Relaxed surfaces of ZnPd3F8 (Cmmm)

Miller indices refer to the conventional cell with roughly a = 6.7 Å, b = 7.9 Å, c = 6.2 Å. A slab's termination, or an adsorbate's site, needn't be the most stable one. Unless it was free, the lattice is the bulk crystal's, which may come from another functional.

A (021) slab (64 F, 24 Pd and 8 Zn atoms), relaxed in r2SCAN+rVV10 with the first 36 atoms held:
96
Lattice="6.9647 0 0 0 14.8951 0 0 0 26.1207" pbc="T T F"
F 0 3.386 10.918
F 3.482 10.833 10.918
Pd 3.482 7.019 11.345
Pd 0 14.467 11.345
F 3.482 2.995 11.662
F 0 10.442 11.662
F 1.466 1 12.096
Zn 3.482 1 12.096
F 5.499 1 12.096
Zn 0 8.447 12.096
F 2.016 8.447 12.096
F 4.949 8.447 12.096
F 0 6.452 12.53
F 3.482 13.9 12.53
Pd 0 2.428 12.847
Pd 3.482 9.875 12.847
F 3.482 6.061 13.274
F 0 13.509 13.274
F 1.365 3.918 13.63
Pd 3.482 3.918 13.63
F 5.6 3.918 13.63
Pd 0 11.365 13.63
F 2.117 11.365 13.63
F 4.847 11.365 13.63
F 3.482 1.774 13.985
F 0 9.221 13.985
Pd 0 5.407 14.413
Pd 3.482 12.855 14.413
F 0 1.383 14.729
F 3.482 8.83 14.729
F 1.466 6.835 15.163
Zn 3.482 6.835 15.163
F 5.499 6.835 15.163
Zn 0 14.283 15.163
F 2.016 14.283 15.163
F 4.949 14.283 15.163
F 0 1.695 7.194
F 3.482 9.142 7.194
F 1.516 7.215 7.569
Pd 3.482 7.229 7.613
F 5.448 7.215 7.569
Pd 0 14.677 7.613
F 1.966 14.663 7.569
F 4.998 14.663 7.569
F 3.482 5.306 7.958
F 0 12.754 7.958
Pd 3.482 1.09 8.279
Pd 0 8.538 8.279
F 0 4.597 8.628
F 3.482 12.045 8.627
F 2.085 2.59 8.948
F 4.879 2.59 8.948
Zn 0 2.706 8.944
F 1.397 10.037 8.948
F 5.567 10.037 8.947
Zn 3.482 10.154 8.944
F 0 0.708 9.568
F 3.482 8.156 9.568
Pd 3.482 4.083 9.742
Pd 0 11.531 9.742
F 3.482 0.224 10.208
F 0 7.672 10.208
Pd 0 5.509 10.527
Pd 3.482 12.956 10.527
F 2.12 5.53 10.598
F 4.845 5.53 10.598
F 1.363 12.978 10.598
F 5.602 12.978 10.598
F 3.43 4.912 15.61
F 0.052 12.359 15.609
Pd 3.519 0.786 15.932
Pd 6.928 8.234 15.932
F 0.142 4.432 16.365
F 3.342 11.881 16.366
Pd 6.807 2.364 16.804
Pd 3.644 9.814 16.803
F 2.006 2.041 16.857
F 1.479 9.488 16.855
F 4.66 2.46 16.952
F 5.791 9.91 16.954
F 6.474 0.295 17.075
F 3.979 7.746 17.074
Pd 3.128 3.214 18.006
Zn 0.744 5.262 17.983
Pd 0.361 10.66 18.007
Zn 2.749 12.706 17.989
F 6.209 6.419 18.1
F 4.249 13.86 18.108
Pd 4.205 6.163 18.203
Pd 6.254 13.608 18.207
F 2.225 6.337 18.397
F 1.269 13.785 18.397
F 1.401 3.728 18.922
F 2.09 11.171 18.923
F 4.305 4.4 19.114
F 6.155 11.847 19.12
